Relaxed surfaces of CaNbN2 (R-3m)

Miller indices refer to the conventional cell with roughly a = 3.2 Å, c = 16.6 Å. A slab's termination, or an adsorbate's site, needn't be the most stable one. Unless it was free, the lattice is the bulk crystal's, which may come from another functional.

A (10-14) slab (7 Ca, 14 N and 7 Nb atoms), relaxed in r2SCAN:
28
Lattice="3.1726 0 0 0 6.6501 0 0 0 28.9949" pbc="T T F"
Ca 1.586 2.079 7.468
N 0 4.045 7.549
N 0 0.233 7.652
Nb 1.586 5.434 7.842
N 1.586 5.447 9.781
N 1.586 1.847 9.893
Ca 0 3.576 9.941
Nb 0 0.421 9.977
N 0 0.282 12.143
Nb 1.586 1.769 12.135
Ca 1.586 5.132 12.201
N 0 3.307 12.35
N 1.586 1.855 14.397
Ca 0 0 14.497
Nb 0 3.325 14.497
N 1.586 4.795 14.597
N 0 3.343 16.645
Ca 1.586 1.518 16.794
Nb 1.586 4.881 16.86
N 0 6.368 16.852
Nb 0 6.229 19.018
Ca 0 3.074 19.054
N 1.586 4.803 19.102
N 1.586 1.203 19.214
Nb 1.586 1.216 21.153
N 0 6.417 21.343
N 0 2.605 21.446
Ca 1.586 4.571 21.527
